Relaxed structures from a DFT study of an O vacancy holding one H in amorphous In2O3

They can include metastable forms and reference structures, such as a clean host or a free molecule. Learned potentials proposed many of the starting structures, and made any amorphous part.

A periodic cell (HIn72O107, charge +1), relaxed in HSE06:
180
Lattice="13.5936 0 0 0 13.5936 0 0 0 13.5936" pbc="T T T"
O 9.839 4.516 0.025
O 3.613 2.918 0.097
In 11.754 13.03 0.057
O 9.364 1.048 0.236
O 3.396 11.497 0.215
In 10.799 8.874 0.255
In 7.305 10.192 0.606
O 0.165 12.603 0.606
O 12.747 4.709 0.742
O 1.178 6.674 0.681
O 4.009 8.533 0.742
O 8.467 11.875 0.703
O 6.018 0.386 0.787
In 5.698 7.265 0.785
O 11.941 1.509 1.03
In 7.966 4.796 0.98
In 4.706 4.355 1.19
O 11.865 7.253 1.178
O 0.046 9.66 1.394
In 2.349 9.854 1.507
O 2.674 0.26 1.565
In 0.394 0.883 1.65
In 10.931 5.427 1.613
In 1.121 4.734 1.669
O 7.037 8.531 1.835
In 4.327 12.433 1.827
O 1.272 2.761 1.885
In 10.156 2.177 2.01
O 6.242 5.589 2.058
O 9.153 6.343 2.148
O 5.922 10.984 2.14
O 8.232 2.959 2.155
O 10.313 9.675 2.184
O 11.339 12.354 2.173
O 3.103 5.111 2.275
In 0.05 7.66 2.259
In 6.74 1.551 2.426
In 3.133 2.047 2.493
O 5.063 2.723 2.615
In 9.35 11.846 2.571
In 12.281 10.417 2.751
O 11.02 3.863 2.957
In 8.905 8.206 3.006
O 3.035 11.099 2.987
O 1.924 8.39 3.139
O 7.968 13.582 3.247
O 0.607 5.888 3.378
In 5.835 9.157 3.534
O 13.51 0.807 3.605
In 2.896 6.583 3.727
O 4.846 13.224 3.718
O 4.778 7.362 3.821
O 8.158 10.583 3.775
In 6.577 12.079 3.942
O 12.793 8.546 3.989
O 10.494 1.348 4.056
In 6.406 5.971 4.099
In 11.928 13.225 4.118
O 7.336 7.874 4.427
O 13.069 11.373 4.381
O 2.58 2.364 4.451
O 10.093 12.258 4.714
In 11.333 3.125 4.819
O 9.938 8.544 4.893
In 3.536 11.86 4.863
In 1.057 9.076 4.966
O 5.39 10.548 4.984
In 8.914 0.403 5.22
O 8.186 5.469 5.181
In 0.885 1.491 5.308
O 5.656 4.444 5.313
In 0.613 5.097 5.283
O 2.709 5.105 5.335
O 13.293 3.288 5.381
O 7.502 1.891 5.61
In 3.989 3.28 5.612
In 9.362 10.484 5.562
O 1.995 13.191 5.616
In 11.705 7.905 5.76
O 1.857 7.429 6.027
O 2.09 10.544 5.994
O 7.217 12.6 5.969
O 12.667 0.059 6.073
In 7.478 3.872 6.188
In 8.505 7.314 6.179
In 0.41 11.919 6.17
O 4.511 1.45 6.441
O 12.894 6.211 6.427
O 10.449 3.694 6.562
O 13.096 9.224 6.65
O 7.929 9.497 6.801
In 6.297 0.697 6.886
O 4.372 12.098 6.924
In 6.226 10.905 6.976
O 10.389 6.943 7.117
In 3.135 5.956 7.236
O 9.533 0.471 7.283
O 1.443 1.674 7.344
In 3.042 0.252 7.377
O 10.439 10.619 7.406
O 3.833 4.047 7.601
In 11.492 5.186 7.724
In 0.546 7.705 7.732
In 11.447 13.278 7.711
O 7.456 6.783 7.892
In 3.176 10.477 7.916
O 13.056 11.832 8.061
In 9.801 2.566 8.25
O 7.792 3.566 8.216
O 5.094 9.639 8.177
O 11.687 1.618 8.605
O 4.172 6.965 8.639
In 8.879 9.839 8.646
In 12.128 10.014 8.607
O 1.583 6.169 8.714
O 2.309 12.255 8.735
O 6.874 0.797 8.823
In 0.161 2.221 8.82
O 13.104 4.2 8.756
O 1.832 9.134 8.757
O 7.518 11.491 8.776
In 5.977 7.849 8.936
O 12.518 8.002 9.025
O 3.91 0.941 9.151
O 10.176 4.525 9.244
In 3.826 2.969 9.29
In 8.215 5.453 9.314
In 8.567 13.259 9.284
O 10.64 12.685 9.655
In 2.658 7.655 9.939
In 0.518 12.299 9.919
O 7.46 9.045 10.039
O 9.259 1.534 10.06
O 1.926 3.172 10.148
O 10.412 9.592 10.066
O 13.481 0.653 10.221
In 7.216 2.369 10.213
In 0.625 4.999 10.319
O 6.602 6.488 10.47
In 3.559 13.028 10.469
In 11.313 7.584 10.602
In 11.368 0.941 10.694
O 12.847 10.809 10.682
In 6.733 10.926 10.742
O 5.278 3.321 10.753
O 4.745 11.419 10.831
O 9.487 6.649 10.859
O 8.036 4.151 11.044
O 12.128 5.679 11.246
In 10.606 11.32 11.304
O 1.43 6.693 11.433
O 3.903 8.283 11.412
O 1.9 12.073 11.448
O 8.422 12.124 11.358
In 10.191 4.514 11.483
In 7.922 7.768 11.729
O 6.752 1 11.762
O 11.305 2.724 11.775
In 6.084 5.013 11.872
O 3.444 0.795 12.089
In 2.159 2.612 12.217
O 0.709 4.166 12.326
O 12.299 8.261 12.349
In 4.019 10.106 12.383
O 6.192 9.855 12.527
In 13.524 10.041 12.602
In 5.22 1.799 12.89
In 13.229 6.329 12.893
In 2.812 7.279 13.006
O 1.842 9.388 13.014
O 0.713 1.404 13.073
H 9.687 1.637 13.133
O 8.907 9.035 13.07
O 11.528 10.782 13.136
In 7.808 13.42 13.073
In 12.773 2.916 13.192
O 4.457 5.893 13.206
O 7.209 6.416 13.173
In 1.996 13.108 13.224
O 6.333 3.663 13.523

A periodic cell (HIn72O107, charge +1), relaxed in r2SCAN:
180
Lattice="13.5936 0 0 0 13.5936 0 0 0 13.5936" pbc="T T T"
O 3.577 2.884 0.156
O 3.494 11.602 0.208
O 0.052 12.427 0.154
O 8.283 11.514 0.345
In 11.014 8.895 0.353
In 6.722 10.221 0.554
O 9.601 0.162 0.672
O 12.757 4.735 0.723
O 1.191 6.766 0.725
In 5.746 7.174 0.774
O 5.995 0.348 0.859
O 11.962 1.438 0.88
O 4.1 8.47 0.922
In 7.973 4.647 0.974
In 4.678 4.371 1.202
O 11.858 7.135 1.169
O 13.083 9.609 1.291
O 2.564 0.28 1.542
In 0.337 0.821 1.555
In 10.897 5.323 1.573
In 2.643 9.916 1.552
In 1.105 4.798 1.666
O 1.108 2.794 1.793
O 7.005 8.559 1.763
In 4.348 12.624 1.838
In 10.089 1.865 1.951
O 8.167 2.717 1.995
O 6.267 5.536 2.05
O 9.106 6.239 2.135
O 10.203 9.629 2.124
In 9.32 11.903 2.12
O 5.792 10.969 2.238
O 3.083 5.137 2.307
In 0 7.74 2.277
In 3.016 2.156 2.371
O 11.322 12.205 2.497
O 4.994 2.735 2.618
In 6.62 1.46 2.732
O 10.907 3.661 2.807
In 8.9 8.16 2.921
In 12.127 10.321 2.996
O 3.088 11.281 3.022
O 1.873 8.567 3.094
O 8.095 13.506 3.208
O 0.617 5.98 3.388
O 13.537 0.723 3.513
In 5.744 9.1 3.529
O 8.39 10.77 3.719
O 5.091 13.387 3.685
In 2.792 6.668 3.772
O 4.73 7.327 3.889
In 6.696 12.032 3.932
O 10.536 1.231 4.071
In 6.404 5.955 4.086
O 12.74 8.549 4.067
In 12.013 13.151 4.23
O 2.528 2.426 4.348
O 7.325 7.885 4.348
O 13.319 11.28 4.475
In 11.265 3.112 4.726
O 9.948 8.495 4.833
In 3.635 11.924 4.928
In 1.043 9.277 4.965
O 5.433 10.566 4.971
O 8.195 5.426 5.144
In 8.949 0.347 5.23
In 0.861 1.551 5.218
O 5.668 4.407 5.233
O 13.236 3.344 5.26
O 2.636 5.118 5.336
In 0.532 5.176 5.309
O 7.41 1.812 5.387
In 3.938 3.346 5.52
In 9.444 10.471 5.534
O 10.432 12.337 5.543
O 2.082 13.271 5.564
O 1.933 7.528 5.941
O 7.323 12.575 5.949
In 11.646 8.14 6.049
O 12.885 0.183 6.076
In 7.472 3.778 6.114
In 8.535 7.29 6.108
O 2.279 10.616 6.086
O 4.541 1.536 6.319
In 0.572 11.962 6.309
O 10.463 3.663 6.524
O 12.913 6.343 6.502
O 13.277 9.363 6.677
O 7.961 9.473 6.723
In 6.236 0.609 6.835
In 6.319 10.882 6.93
O 4.575 12.274 6.952
O 1.509 1.895 7.236
In 3.131 6.044 7.192
O 10.338 6.884 7.17
In 3.052 0.433 7.293
O 9.447 0.624 7.314
O 10.617 9.885 7.302
O 3.941 4.165 7.522
In 11.393 13.306 7.461
In 11.517 5.184 7.684
In 0.628 7.831 7.735
O 7.467 6.767 7.831
O 5.194 9.618 8.14
In 3.324 10.604 8.072
O 13.008 11.924 8.073
O 7.785 3.5 8.161
In 9.848 2.542 8.255
O 11.729 1.5 8.641
In 8.947 9.687 8.607
O 2.277 12.425 8.603
O 13.12 4.213 8.727
O 1.58 6.227 8.707
O 4.18 6.942 8.693
O 7.598 11.412 8.669
O 6.802 0.731 8.816
In 0.205 2.245 8.77
O 1.937 9.228 8.819
In 12.147 10.132 8.822
In 6.004 7.81 8.891
O 3.956 1.121 9.046
O 12.556 8.086 9.026
O 10.463 12.207 9.137
In 3.858 3.152 9.239
O 10.207 4.457 9.204
In 8.248 5.395 9.214
In 8.537 13.238 9.227
In 0.585 12.365 9.904
In 2.662 7.66 9.973
H 10.983 12.268 9.955
O 9.294 1.446 10.073
O 1.964 3.269 10.117
O 7.474 9.026 10.063
O 0.123 0.752 10.249
In 7.228 2.33 10.185
O 10.36 9.592 10.184
O 4.528 11.373 10.237
In 0.601 5.045 10.335
In 3.613 13.21 10.325
O 6.627 6.444 10.416
In 6.53 10.912 10.478
In 11.362 7.654 10.63
O 9.557 6.58 10.735
O 13.012 10.883 10.715
In 11.478 1.028 10.768
O 5.288 3.305 10.757
O 8.051 4.124 10.987
O 12.197 5.764 11.245
O 8.216 12.148 11.249
In 10.234 4.524 11.435
O 2.13 12.004 11.383
O 1.448 6.738 11.481
O 3.829 8.422 11.467
O 11.573 2.918 11.593
In 8.007 7.621 11.647
O 6.809 1.033 11.832
In 6.099 4.986 11.834
In 9.602 10.722 11.884
O 3.505 0.826 12.046
In 3.635 10.404 12.049
In 2.192 2.639 12.162
O 5.847 10.24 12.347
O 0.799 4.203 12.36
O 12.36 8.415 12.356
In 13.448 10.38 12.783
In 13.245 6.447 12.921
O 9.115 8.933 12.852
O 0.773 1.361 13.039
In 5.253 1.809 12.962
O 7.254 6.37 13.138
In 2.829 7.385 13.069
O 11.224 11.026 13.122
In 2.028 13.134 13.15
In 12.85 2.965 13.202
O 4.449 5.904 13.178
O 1.816 9.538 13.198
In 7.816 13.438 13.154
In 11.596 13.18 13.291
O 6.296 3.666 13.505
O 9.821 4.464 13.54

A periodic cell (HIn72O107, charge +1), relaxed in HSE06:
180
Lattice="13.5936 0 0 0 13.5936 0 0 0 13.5936" pbc="T T T"
O 3.605 2.895 0.133
O 0.054 12.425 0.125
O 3.511 11.604 0.202
In 11.025 8.891 0.361
O 8.259 11.55 0.399
In 6.729 10.242 0.599
O 9.608 0.181 0.696
O 12.78 4.708 0.72
O 1.186 6.751 0.706
O 6.002 0.353 0.835
In 5.738 7.193 0.763
O 11.983 1.448 0.872
In 7.982 4.694 0.935
O 4.066 8.439 0.908
O 11.871 7.111 1.147
In 4.682 4.385 1.177
O 13.049 9.592 1.299
O 2.568 0.285 1.537
In 0.358 0.875 1.566
In 10.915 5.306 1.558
In 2.628 9.873 1.551
In 1.12 4.793 1.665
O 1.182 2.801 1.837
O 6.992 8.561 1.777
In 10.131 1.888 1.942
O 8.225 2.758 1.925
In 4.309 12.585 1.858
O 6.263 5.554 2.039
O 9.127 6.219 2.127
O 10.182 9.579 2.13
In 9.282 11.964 2.152
O 3.099 5.151 2.291
In 13.589 7.723 2.264
O 5.783 10.967 2.268
In 3.064 2.13 2.401
O 11.275 12.174 2.53
In 6.679 1.507 2.562
O 5.032 2.723 2.57
O 10.935 3.666 2.817
In 8.898 8.117 2.914
In 12.085 10.294 2.995
O 3.039 11.234 3.003
O 1.855 8.527 3.096
O 8.014 13.573 3.239
O 0.63 5.965 3.379
O 13.533 0.704 3.51
In 5.769 9.108 3.563
O 8.376 10.871 3.749
O 4.96 13.304 3.719
In 2.805 6.653 3.77
O 4.729 7.342 3.904
O 12.726 8.522 4.05
In 6.644 12.078 3.972
O 10.523 1.234 4.059
In 6.378 5.958 4.079
In 11.993 13.144 4.223
O 7.332 7.883 4.343
O 2.577 2.379 4.376
O 13.23 11.268 4.479
In 11.299 3.088 4.723
O 9.928 8.519 4.835
In 3.599 11.898 4.901
In 1.013 9.213 4.961
O 5.438 10.561 4.99
O 8.16 5.464 5.146
In 8.937 0.367 5.246
In 0.878 1.523 5.214
O 13.27 3.325 5.224
O 5.654 4.409 5.239
O 2.64 5.104 5.345
In 0.543 5.163 5.29
O 7.483 1.879 5.494
In 9.433 10.485 5.534
In 3.94 3.327 5.57
O 10.393 12.359 5.551
O 2.055 13.239 5.578
O 1.919 7.497 5.943
In 11.628 8.115 6.025
O 2.21 10.587 6.03
O 7.249 12.646 5.984
O 12.857 0.175 6.06
In 7.464 3.845 6.139
In 8.527 7.315 6.11
In 0.526 11.947 6.266
O 4.548 1.511 6.361
O 10.521 3.642 6.522
O 12.919 6.304 6.491
O 13.249 9.304 6.659
O 7.942 9.531 6.729
In 6.304 0.736 6.877
O 4.463 12.172 6.947
In 6.284 10.924 6.965
O 10.345 6.847 7.108
O 1.501 1.831 7.241
In 3.122 6.023 7.204
In 3.058 0.372 7.298
O 9.448 0.629 7.33
O 10.6 9.885 7.3
In 11.389 13.313 7.462
O 3.922 4.147 7.552
In 11.53 5.166 7.675
In 0.603 7.789 7.726
O 7.481 6.798 7.839
In 3.268 10.558 7.974
O 13.002 11.905 8.05
In 9.85 2.552 8.248
O 7.806 3.547 8.163
O 5.174 9.648 8.184
O 11.724 1.502 8.637
In 8.938 9.742 8.601
O 2.289 12.374 8.636
O 13.132 4.192 8.745
O 1.582 6.216 8.707
O 4.178 6.967 8.664
O 7.581 11.444 8.708
In 0.206 2.225 8.761
O 1.925 9.187 8.768
In 12.151 10.115 8.795
O 6.824 0.786 8.852
In 6.003 7.829 8.884
O 12.546 8.08 9.024
O 3.935 1.085 9.051
O 10.453 12.234 9.132
O 10.214 4.473 9.19
In 8.262 5.425 9.219
In 8.536 13.258 9.239
In 3.87 3.108 9.253
H 10.987 12.25 9.937
In 0.585 12.351 9.899
In 2.657 7.661 9.953
O 7.492 9.034 10.047
O 9.303 1.46 10.068
O 1.995 3.259 10.133
O 0.103 0.733 10.224
In 7.266 2.362 10.22
O 10.37 9.609 10.158
In 0.621 5.027 10.333
In 3.598 13.191 10.342
O 6.632 6.465 10.411
O 4.614 11.438 10.417
In 6.57 10.896 10.547
In 11.371 7.67 10.637
O 5.317 3.32 10.741
O 9.566 6.605 10.726
O 13.019 10.868 10.694
In 11.474 1.038 10.757
O 8.069 4.16 10.984
O 12.203 5.777 11.246
O 8.249 12.135 11.285
In 10.25 4.551 11.419
O 2.12 12.012 11.395
O 1.461 6.72 11.465
O 3.774 8.44 11.46
O 11.548 2.92 11.594
In 8.014 7.645 11.639
In 6.101 5.01 11.823
O 6.857 1.071 11.862
In 9.657 10.713 11.859
O 3.505 0.833 12.047
In 3.671 10.4 12.08
In 2.203 2.637 12.172
O 0.795 4.183 12.336
O 12.361 8.417 12.358
O 5.914 10.082 12.382
O 9.167 8.935 12.818
In 13.448 10.387 12.778
In 5.258 1.814 12.939
In 13.244 6.442 12.915
O 0.784 1.379 13.06
O 7.246 6.407 13.127
In 2.821 7.375 13.051
O 11.239 11.036 13.117
In 7.852 13.444 13.148
In 12.847 2.964 13.165
O 4.459 5.916 13.161
O 1.8 9.551 13.218
In 2.027 13.13 13.154
In 11.622 13.189 13.268
O 6.304 3.692 13.49
O 9.83 4.521 13.513

A periodic cell (HIn72O107, charge +1), relaxed in r2SCAN:
180
Lattice="13.5936 0 0 0 13.5936 0 0 0 13.5936" pbc="T T T"
O 9.825 4.462 0.016
In 11.507 13.136 0.094
O 3.628 2.828 0.192
In 10.713 8.956 0.239
O 3.453 11.567 0.197
O 0.105 12.5 0.27
O 9.6 0.512 0.619
In 7.132 10.161 0.594
O 12.704 4.797 0.664
O 1.169 6.762 0.702
O 8.351 11.759 0.697
In 5.677 7.224 0.782
O 5.966 0.368 0.874
O 12.059 1.503 0.948
O 3.955 8.413 0.921
In 7.956 4.743 0.987
In 4.713 4.341 1.207
O 11.83 7.305 1.154
O 13.589 9.72 1.423
O 2.559 0.272 1.533
In 2.423 9.875 1.525
In 0.374 0.724 1.583
O 1.11 2.727 1.563
In 1.071 4.757 1.551
In 10.903 5.445 1.584
O 6.985 8.496 1.838
In 4.359 12.51 1.813
In 10.109 2.096 1.911
O 8.157 2.875 2.101
O 6.235 5.557 2.066
O 9.118 6.342 2.148
O 10.29 9.691 2.182
O 5.828 10.931 2.183
O 11.398 12.341 2.208
O 3.039 5.012 2.252
In 0.02 7.702 2.27
In 2.999 2.151 2.364
In 9.336 11.939 2.494
In 6.634 1.514 2.605
O 4.969 2.746 2.727
In 12.222 10.402 2.833
O 10.973 3.805 2.856
In 8.863 8.242 2.989
O 3.01 11.201 2.984
O 1.905 8.44 3.156
O 0.582 5.888 3.325
O 7.953 13.55 3.276
O 13.52 0.762 3.548
In 5.742 9.122 3.53
In 2.85 6.581 3.64
O 8.182 10.565 3.722
O 4.921 13.286 3.712
O 4.742 7.312 3.847
In 6.597 12.019 3.938
O 10.476 1.335 4.046
O 12.777 8.559 4.011
In 6.421 5.963 4.103
In 11.921 13.228 4.141
O 2.42 2.49 4.33
O 7.303 7.876 4.434
O 13.129 11.357 4.423
O 10.103 12.258 4.711
In 11.229 3.161 4.766
O 9.93 8.522 4.878
In 3.569 11.923 4.864
In 1.065 9.154 4.978
O 5.358 10.545 5.001
In 8.9 0.403 5.229
In 0.581 5.069 5.232
O 8.216 5.429 5.182
In 0.818 1.52 5.275
O 13.203 3.29 5.348
O 5.648 4.464 5.317
O 2.676 5.157 5.277
In 3.949 3.319 5.454
In 9.352 10.483 5.526
O 7.412 1.855 5.552
O 2.001 13.254 5.568
In 11.702 7.925 5.775
O 2.151 10.606 6.021
O 7.269 12.566 5.97
O 12.686 0.088 6.088
O 1.893 7.519 6.07
In 7.452 3.833 6.198
In 8.502 7.301 6.167
In 0.451 11.958 6.201
O 4.461 1.492 6.29
O 12.908 6.233 6.408
O 10.448 3.708 6.577
O 13.108 9.27 6.654
O 7.929 9.467 6.778
In 6.185 0.623 6.852
O 4.473 12.237 6.929
In 6.254 10.902 6.976
In 3.127 6.02 7.189
O 10.386 6.984 7.164
In 3.012 0.357 7.317
O 9.563 0.538 7.282
O 1.38 1.725 7.326
O 10.444 10.622 7.37
O 3.782 4.08 7.495
In 11.502 5.225 7.731
In 0.563 7.741 7.738
In 11.461 13.285 7.728
O 7.447 6.759 7.881
In 3.225 10.523 7.931
O 5.089 9.601 8.099
O 13.091 11.848 8.101
O 7.788 3.536 8.232
In 9.853 2.568 8.271
In 8.882 9.807 8.619
In 12.12 10.026 8.574
O 1.583 6.2 8.737
O 4.169 6.938 8.678
O 2.339 12.335 8.664
O 6.829 0.769 8.799
O 11.755 1.563 8.756
O 13.103 4.268 8.778
O 1.817 9.237 8.805
O 7.528 11.465 8.759
In 0.165 2.3 8.855
In 5.975 7.846 8.93
O 3.946 1.07 9.047
O 12.536 8.023 9.028
In 3.814 3.1 9.235
In 8.549 13.254 9.243
O 10.193 4.517 9.252
In 8.22 5.434 9.309
O 10.607 12.652 9.589
In 2.642 7.691 9.944
In 0.64 12.141 9.917
O 7.462 9.034 10.041
O 10.426 9.587 10.033
O 9.24 1.538 10.063
O 1.897 3.211 10.124
In 7.196 2.358 10.196
O 0.099 0.603 10.312
In 3.694 13.134 10.344
In 0.599 5.069 10.39
O 6.595 6.477 10.464
O 4.764 11.424 10.544
In 11.321 7.641 10.619
In 11.216 0.933 10.846
O 5.245 3.317 10.752
In 6.764 10.936 10.762
O 12.838 10.895 10.798
O 9.513 6.63 10.862
O 8.03 4.139 11.048
H 0.387 0.853 11.258
O 12.179 5.759 11.269
In 10.582 11.326 11.25
O 8.458 12.149 11.344
O 3.879 8.362 11.421
O 2.141 11.973 11.377
In 10.225 4.511 11.491
O 1.392 6.787 11.467
O 11.55 2.856 11.627
In 7.923 7.719 11.715
O 6.839 0.99 11.815
In 6.071 4.998 11.865
O 3.539 0.813 12.031
In 3.815 10.312 12.148
In 2.272 2.668 12.199
O 0.872 4.219 12.429
O 12.243 8.448 12.371
O 6.008 9.988 12.499
O 0.764 1.31 12.71
In 5.288 1.76 12.947
In 13.175 6.542 12.932
In 13.474 10.34 12.85
In 2.809 7.354 13.023
O 8.808 9.046 13.045
O 1.837 9.5 13.057
In 2.072 13.117 13.13
In 7.933 13.443 13.149
In 12.892 2.949 13.201
O 4.422 5.868 13.184
O 7.203 6.374 13.176
O 11.332 10.957 13.171
O 6.31 3.638 13.517

A periodic cell (HIn72O107, charge +1), relaxed in HSE06:
180
Lattice="13.5936 0 0 0 13.5936 0 0 0 13.5936" pbc="T T T"
O 3.637 2.844 0.149
In 11.518 13.134 0.113
In 10.717 8.969 0.24
O 3.457 11.578 0.2
O 0.099 12.523 0.299
In 7.13 10.159 0.611
O 9.605 0.489 0.655
O 12.716 4.775 0.664
O 1.156 6.75 0.695
O 8.311 11.773 0.715
In 5.679 7.224 0.777
O 5.969 0.362 0.852
O 12.067 1.51 0.947
O 3.95 8.389 0.926
In 7.957 4.763 0.956
O 11.83 7.279 1.145
In 4.71 4.35 1.168
O 13.526 9.708 1.442
O 2.562 0.278 1.528
In 2.436 9.845 1.539
In 0.383 0.751 1.593
O 1.15 2.73 1.609
In 1.068 4.751 1.562
In 10.906 5.424 1.569
O 6.985 8.492 1.84
In 4.339 12.485 1.827
In 10.131 2.081 1.925
O 8.193 2.883 2.036
O 6.23 5.556 2.054
O 3.047 5.022 2.227
O 9.125 6.305 2.156
O 10.279 9.643 2.184
O 5.817 10.921 2.197
O 11.352 12.322 2.229
In 0.011 7.695 2.264
In 3.033 2.138 2.368
In 6.677 1.536 2.499
In 9.294 11.99 2.5
O 5 2.725 2.636
O 10.971 3.798 2.858
In 12.18 10.383 2.853
In 8.872 8.194 2.97
O 2.976 11.179 2.977
O 1.899 8.406 3.161
O 0.59 5.885 3.32
O 7.91 13.582 3.298
In 5.777 9.119 3.547
O 13.512 0.727 3.554
In 2.875 6.562 3.621
O 8.161 10.614 3.717
O 4.854 13.235 3.723
O 4.75 7.316 3.858
O 10.472 1.337 4.049
O 12.782 8.535 4.016
In 6.562 12.04 3.956
In 6.407 5.953 4.093
In 11.895 13.219 4.154
O 2.475 2.446 4.341
O 7.318 7.859 4.415
O 13.027 11.356 4.447
O 10.06 12.276 4.734
In 11.265 3.144 4.757
O 9.921 8.512 4.864
In 3.536 11.887 4.857
In 1.063 9.086 4.99
O 5.36 10.533 5
In 8.893 0.412 5.25
In 0.583 5.079 5.221
O 8.173 5.436 5.2
In 0.84 1.502 5.256
O 13.245 3.285 5.28
O 5.632 4.435 5.289
O 2.669 5.165 5.287
In 3.929 3.315 5.511
In 9.325 10.465 5.496
O 7.45 1.879 5.613
O 1.977 13.223 5.583
In 11.691 7.906 5.764
O 2.098 10.578 5.995
O 7.211 12.605 5.989
O 12.676 0.083 6.096
O 1.895 7.511 6.117
In 7.42 3.852 6.212
In 8.502 7.304 6.16
In 0.415 11.939 6.182
O 4.461 1.489 6.342
O 12.92 6.221 6.407
O 10.535 3.673 6.583
O 13.099 9.23 6.641
O 7.898 9.489 6.768
In 6.21 0.679 6.873
O 4.401 12.169 6.909
In 6.228 10.913 6.98
O 10.392 6.933 7.109
In 3.109 6.021 7.214
In 3.003 0.319 7.32
O 9.594 0.567 7.285
O 1.38 1.71 7.31
O 10.413 10.498 7.318
O 3.78 4.092 7.519
In 11.526 5.208 7.723
In 0.554 7.741 7.762
In 11.499 13.352 7.766
O 7.47 6.791 7.89
In 3.202 10.498 7.893
O 5.081 9.613 8.118
O 13.078 11.822 8.099
O 7.815 3.568 8.222
In 9.866 2.583 8.275
In 12.078 10.016 8.502
In 8.861 9.827 8.612
O 4.17 6.958 8.677
O 2.344 12.295 8.678
O 6.85 0.801 8.81
O 11.774 1.575 8.83
O 13.123 4.258 8.795
O 1.582 6.21 8.755
O 1.826 9.217 8.799
O 7.52 11.479 8.765
In 0.201 2.3 8.857
In 5.981 7.856 8.921
O 3.919 1.044 9.049
O 12.522 8.051 9.025
In 3.83 3.07 9.235
O 10.204 4.535 9.239
In 8.551 13.261 9.227
In 8.236 5.453 9.301
O 10.573 12.612 9.519
In 0.653 12.111 9.917
O 9.242 1.542 10.049
In 2.65 7.695 9.951
O 7.465 9.049 10.043
O 10.434 9.621 10.014
O 1.934 3.224 10.127
O 0.249 0.595 10.247
In 7.221 2.378 10.213
In 0.611 5.071 10.398
In 3.672 13.125 10.356
O 6.609 6.495 10.457
In 11.332 7.683 10.629
O 4.806 11.479 10.626
O 5.283 3.342 10.702
O 9.53 6.665 10.842
In 6.785 10.943 10.782
In 11.155 0.954 10.909
O 12.862 10.937 10.866
O 8.049 4.167 11.028
H 0.44 0.84 11.198
In 10.64 11.36 11.218
O 12.189 5.798 11.267
O 8.468 12.162 11.344
O 3.834 8.402 11.442
O 2.147 11.974 11.395
In 10.236 4.555 11.476
O 1.411 6.78 11.471
O 11.51 2.883 11.65
In 7.937 7.728 11.71
O 6.878 1.04 11.848
In 6.078 5.013 11.845
O 3.54 0.816 12.03
In 2.264 2.658 12.192
In 3.84 10.334 12.17
O 0.852 4.194 12.399
O 12.236 8.459 12.387
O 6.031 9.978 12.511
O 0.764 1.317 12.726
In 5.286 1.753 12.946
In 13.164 6.543 12.94
In 13.468 10.359 12.891
In 2.801 7.359 13.028
O 8.812 9.019 13.067
O 1.817 9.515 13.114
In 2.067 13.121 13.138
In 7.963 13.439 13.129
In 12.883 2.945 13.177
O 4.43 5.885 13.168
O 7.192 6.392 13.162
O 11.312 10.979 13.165
O 6.308 3.658 13.49
O 9.818 4.538 13.573
